Relaxed structures from a DFT study of S substituting for Al at the coincidence interface of Al3Sc(111) with Ru(0001)

They can include metastable forms and reference structures, such as a clean host or a free molecule. Learned potentials proposed many of the starting structures, and made any amorphous part.

A slab (Al53Ru52SSc18), relaxed in r2SCAN with the first 25 atoms held:
124
Lattice="8.6688 5.0049 0 -8.6688 5.0049 0 0 0 33.41" pbc="T T F"
Ru -1.451 5.388 12.631
Ru 0.715 7.212 12.631
Ru -1.948 8.176 12.631
Ru -0.724 2.643 12.686
Ru -3.372 3.462 12.69
Ru 3.98 3.913 12.686
Ru -5.941 4.21 12.686
Ru 1.166 4.573 12.726
Ru 6.014 5.797 12.69
Ru -3.962 6.317 12.726
Ru 3.343 6.512 12.69
Ru 0.112 9.886 12.726
Ru 1.995 1.92 12.762
Al 3.46 2.649 14.802
Al -2.259 2.723 14.794
Al 0.631 2.825 14.802
Al 4.817 5.203 14.794
Al -6.775 5.292 14.802
Al 3.427 7.845 14.794
Al -0.731 5.261 14.937
Al -2.418 7.616 14.937
Al 0.465 7.899 14.937
Sc -3.725 5.145 14.993
Sc 7.647 5.262 14.993
Sc 2.063 5.365 14.993
S -0.677 2.685 4.947
Ru -1.155 1.008 6.437
Ru 1.024 3.099 6.432
Ru -1.891 3.946 6.435
Ru 3.513 2.304 6.499
Ru 5.565 4.265 6.502
Ru -4.429 4.639 6.501
Ru 2.886 4.966 6.501
Ru -7.078 5.335 6.507
Ru 0.233 5.82 6.508
Ru -2.429 6.515 6.498
Ru 4.824 6.918 6.514
Ru 2.223 7.69 6.507
Ru -0.469 8.467 6.496
Ru 1.989 1.916 8.51
Ru -0.676 2.678 8.531
Ru -3.348 3.472 8.521
Ru 3.988 3.847 8.521
Ru -5.988 4.22 8.524
Ru 1.321 4.596 8.513
Ru -1.348 5.374 8.504
Ru 6.004 5.777 8.518
Ru -4.011 6.174 8.519
Ru 3.312 6.528 8.531
Ru 0.68 7.311 8.516
Ru -2.006 8.094 8.51
Ru 0.011 9.996 8.512
Ru -1.085 1.128 10.607
Ru 3.533 2.323 10.613
Ru 0.869 3.05 10.613
Ru -1.795 3.831 10.607
Ru 5.546 4.248 10.606
Ru -4.444 4.658 10.613
Ru 2.841 4.984 10.614
Ru -7.093 5.391 10.629
Ru 0.19 5.745 10.591
Ru -2.46 6.575 10.577
Ru 4.886 6.926 10.605
Ru 2.235 7.69 10.62
Ru -0.421 8.46 10.58
Al 0.551 1.097 17.28
Al -3.779 3.569 17.306
Sc -0.882 3.573 17.3
Al 1.998 3.586 17.282
Sc 4.858 3.59 17.294
Al -5.237 6.095 17.28
Al -2.319 6.084 17.316
Al 0.549 6.118 17.317
Al 3.454 6.114 17.305
Al 6.306 6.1 17.308
Al -0.917 8.582 17.32
Sc 2.003 8.62 17.294
Sc 1.99 1.926 19.649
Al -0.897 1.927 19.674
Al -5.236 4.426 19.666
Al -2.332 4.419 19.684
Al 0.547 4.424 19.671
Al 3.437 4.426 19.665
Al 6.313 4.422 19.68
Al -3.79 6.926 19.661
Sc -0.898 6.925 19.67
Al 1.993 6.94 19.673
Sc 4.883 6.931 19.658
Al 0.547 9.434 19.667
Al -2.335 2.763 22.045
Al 0.538 2.762 22.041
Al 3.431 2.76 22.024
Al -6.681 5.276 22.039
Sc -3.795 5.263 22.036
Sc 1.993 5.263 22.036
Al 4.879 5.275 22.043
Sc 7.769 5.257 22.041
Al -2.353 7.762 22.023
Al 0.554 7.764 22.022
Al 3.439 7.765 22.027
Al -0.9 5.258 22.053
Sc 2 8.601 24.349
Al 0.524 1.066 24.44
Al -3.78 3.606 24.429
Al 1.977 3.607 24.43
Sc 4.864 3.594 24.351
Al -2.379 6.099 24.421
Al 0.574 6.102 24.418
Al 6.342 6.072 24.442
Al -0.901 8.607 24.406
Sc -0.901 3.585 24.452
Al -5.21 6.085 24.455
Al 3.403 6.083 24.458
Sc 1.936 1.96 26.748
Sc -0.904 6.965 26.708
Sc 4.926 6.964 26.746
Al 6.313 4.397 26.838
Al -2.474 4.584 26.785
Al 0.67 4.588 26.786
Al 0.548 9.405 26.832
Al -5.251 4.47 26.908
Al 3.444 4.472 26.905
Al -3.819 6.964 26.897
Al 2.015 6.966 26.901

A slab (Al53Ru52SSc18), relaxed in r2SCAN with the first 25 atoms held:
124
Lattice="8.6688 5.0049 0 -8.6688 5.0049 0 0 0 33.41" pbc="T T F"
Ru -1.451 5.388 12.631
Ru 0.715 7.212 12.631
Ru -1.948 8.176 12.631
Ru -0.724 2.643 12.686
Ru -3.372 3.462 12.69
Ru 3.98 3.913 12.686
Ru -5.941 4.21 12.686
Ru 1.166 4.573 12.726
Ru 6.014 5.797 12.69
Ru -3.962 6.317 12.726
Ru 3.343 6.512 12.69
Ru 0.112 9.886 12.726
Ru 1.995 1.92 12.762
Al 3.46 2.649 14.802
Al -2.259 2.723 14.794
Al 0.631 2.825 14.802
Al 4.817 5.203 14.794
Al -6.775 5.292 14.802
Al 3.427 7.845 14.794
Al -0.731 5.261 14.937
Al -2.418 7.616 14.937
Al 0.465 7.899 14.937
Sc -3.725 5.145 14.993
Sc 7.647 5.262 14.993
Sc 2.063 5.365 14.993
Ru -1.111 1.146 6.503
Ru 3.547 2.308 6.502
Ru 0.882 3.063 6.501
Ru -1.789 3.835 6.504
Ru 5.547 4.231 6.504
Ru -4.45 4.615 6.504
Ru 2.883 4.992 6.504
Ru -7.11 5.382 6.501
Ru 0.207 5.763 6.5
Ru -2.447 6.547 6.5
Ru 4.885 6.921 6.505
Ru 2.226 7.691 6.505
Ru -0.44 8.453 6.5
Ru 1.996 1.917 8.515
Ru -0.673 2.674 8.518
Ru -3.346 3.463 8.523
Ru 3.986 3.85 8.519
Ru -5.994 4.233 8.518
Ru 1.317 4.597 8.515
Ru -1.354 5.377 8.508
Ru 6.005 5.769 8.523
Ru -4.012 6.169 8.516
Ru 3.328 6.527 8.523
Ru 0.674 7.295 8.508
Ru -2.001 8.094 8.507
Ru 0.014 9.999 8.515
Ru -1.085 1.122 10.613
Ru 3.532 2.323 10.616
Ru 0.874 3.05 10.616
Ru -1.797 3.832 10.609
Ru 5.548 4.247 10.609
Ru -4.445 4.656 10.614
Ru 2.841 4.984 10.613
Ru -7.094 5.389 10.616
Ru 0.192 5.745 10.581
Ru -2.46 6.573 10.581
Ru 4.884 6.925 10.595
Ru 2.233 7.689 10.608
Ru -0.419 8.455 10.58
Al 0.549 1.096 17.282
Al -3.778 3.566 17.305
Sc -0.881 3.571 17.301
Al 1.997 3.586 17.283
Sc 4.859 3.587 17.294
Al -5.24 6.094 17.281
Al -2.317 6.082 17.316
Al 0.548 6.115 17.319
Al 3.452 6.112 17.307
Al 6.306 6.099 17.309
Al -0.917 8.583 17.318
Sc 2.003 8.618 17.294
Al -0.9 1.934 19.678
Sc 1.985 1.927 19.652
Al -5.239 4.424 19.668
Al -2.328 4.418 19.683
Al 0.541 4.425 19.676
Al 3.433 4.427 19.667
Al 6.317 4.426 19.675
Al -3.789 6.931 19.665
Sc -0.897 6.93 19.667
Al 1.988 6.937 19.676
Sc 4.88 6.928 19.658
Al 0.54 9.437 19.665
Al -2.336 2.766 22.038
Al 3.432 2.765 22.022
Al -6.684 5.262 22.022
Sc -3.794 5.266 22.02
Al -0.899 5.253 22.039
Sc 1.991 5.266 22.042
Al 4.879 5.269 22.043
Sc 7.767 5.263 22.042
Al -2.336 7.762 22.043
Al 0.541 7.762 22.039
Al 3.441 7.761 22.04
Al 0.537 2.767 22.061
Al 0.54 1.09 24.416
Al -3.824 3.599 24.382
Al 1.989 3.605 24.416
Sc 4.874 3.606 24.36
Al -5.208 6.083 24.391
Al -2.364 6.128 24.387
Al 0.569 6.077 24.446
Al 6.356 6.091 24.444
Sc 1.981 8.602 24.357
Sc -0.948 3.624 24.492
Al 3.414 6.08 24.482
Al -0.894 8.634 24.484
Sc 2.108 1.866 26.692
Al -5.24 4.415 26.847
Sc -0.905 6.763 26.755
Sc 5.03 7.031 26.753
Al -0.707 1.742 26.865
Al 0.806 4.362 26.87
Al 6.414 4.416 26.934
Al 3.561 4.452 26.937
Al 2.052 6.872 26.935
Al -3.775 6.953 26.851
Al 0.591 9.321 26.94
S -1.589 3.994 27.16

A slab (Al53Ru52SSc18), relaxed in r2SCAN with the first 25 atoms held:
124
Lattice="8.6688 5.0049 0 -8.6688 5.0049 0 0 0 33.41" pbc="T T F"
Ru -1.451 5.388 12.631
Ru 0.715 7.212 12.631
Ru -1.948 8.176 12.631
Ru -0.724 2.643 12.686
Ru -3.372 3.462 12.69
Ru 3.98 3.913 12.686
Ru -5.941 4.21 12.686
Ru 1.166 4.573 12.726
Ru 6.014 5.797 12.69
Ru -3.962 6.317 12.726
Ru 3.343 6.512 12.69
Ru 0.112 9.886 12.726
Ru 1.995 1.92 12.762
Al 3.46 2.649 14.802
Al -2.259 2.723 14.794
Al 0.631 2.825 14.802
Al 4.817 5.203 14.794
Al -6.775 5.292 14.802
Al 3.427 7.845 14.794
Al -0.731 5.261 14.937
Al -2.418 7.616 14.937
Al 0.465 7.899 14.937
Sc -3.725 5.145 14.993
Sc 7.647 5.262 14.993
Sc 2.063 5.365 14.993
Ru -1.111 1.146 6.503
Ru 3.548 2.308 6.502
Ru 0.882 3.063 6.501
Ru -1.789 3.835 6.504
Ru 5.547 4.231 6.504
Ru -4.45 4.615 6.504
Ru 2.883 4.992 6.504
Ru -7.11 5.382 6.501
Ru 0.207 5.763 6.5
Ru -2.447 6.547 6.5
Ru 4.885 6.921 6.505
Ru 2.226 7.692 6.505
Ru -0.44 8.453 6.5
Ru 1.996 1.917 8.514
Ru -0.672 2.674 8.518
Ru -3.346 3.463 8.524
Ru 3.986 3.85 8.519
Ru -5.994 4.233 8.518
Ru 1.317 4.597 8.515
Ru -1.354 5.377 8.508
Ru 6.005 5.769 8.523
Ru -4.012 6.169 8.516
Ru 3.328 6.527 8.524
Ru 0.674 7.295 8.508
Ru -2.001 8.094 8.508
Ru 0.014 9.999 8.515
Ru -1.085 1.122 10.612
Ru 3.532 2.323 10.616
Ru 0.874 3.05 10.616
Ru -1.797 3.832 10.609
Ru 5.548 4.247 10.609
Ru -4.445 4.656 10.614
Ru 2.842 4.984 10.613
Ru -7.094 5.39 10.616
Ru 0.193 5.745 10.581
Ru -2.46 6.573 10.581
Ru 4.884 6.925 10.595
Ru 2.233 7.689 10.608
Ru -0.418 8.455 10.58
Al 0.551 1.097 17.28
Al -3.779 3.569 17.307
Sc -0.882 3.572 17.299
Al 1.997 3.586 17.283
Sc 4.858 3.589 17.294
Al -5.236 6.093 17.281
Al -2.319 6.081 17.317
Al 0.548 6.116 17.317
Al 3.452 6.112 17.306
Al 6.304 6.1 17.306
Al -0.916 8.579 17.317
Sc 2.004 8.62 17.294
Sc 1.993 1.924 19.649
Al -0.898 1.929 19.67
Al -5.23 4.425 19.665
Al -2.329 4.415 19.686
Al 0.543 4.42 19.674
Al 3.431 4.424 19.663
Al 6.312 4.419 19.677
Al -3.788 6.922 19.663
Sc -0.898 6.923 19.67
Al 1.991 6.936 19.675
Sc 4.879 6.929 19.656
Al 0.548 9.431 19.665
Al -2.334 2.765 22.034
Al 0.536 2.764 22.031
Al 3.428 2.758 22.036
Al -6.676 5.27 22.036
Sc -3.791 5.262 22.04
Sc 1.988 5.262 22.04
Al 4.874 5.27 22.042
Sc 7.769 5.259 22.021
Al -2.349 7.762 22.028
Al 0.55 7.763 22.025
Al 3.441 7.764 22.037
Al -0.9 5.252 22.065
Al 0.564 1.064 24.378
Al -3.781 3.631 24.444
Al 1.976 3.632 24.443
Sc 4.866 3.59 24.36
Al -2.357 6.095 24.427
Al 0.553 6.097 24.425
Al 6.3 6.069 24.378
Al -0.902 8.641 24.405
Sc 1.998 8.597 24.357
Sc -0.901 3.541 24.49
Al -5.209 6.09 24.477
Al 3.405 6.09 24.479
Sc -0.903 7.067 26.703
Sc 1.833 2.014 26.752
Sc 5.032 7.018 26.754
Al 0.562 9.438 26.844
Al 6.298 4.428 26.856
Al -5.201 4.515 26.925
Al 3.395 4.514 26.922
Al -2.405 4.69 26.879
Al 0.602 4.692 26.882
Al -3.868 7.034 26.944
Al 2.067 7.037 26.945
S -0.903 2.773 27.139
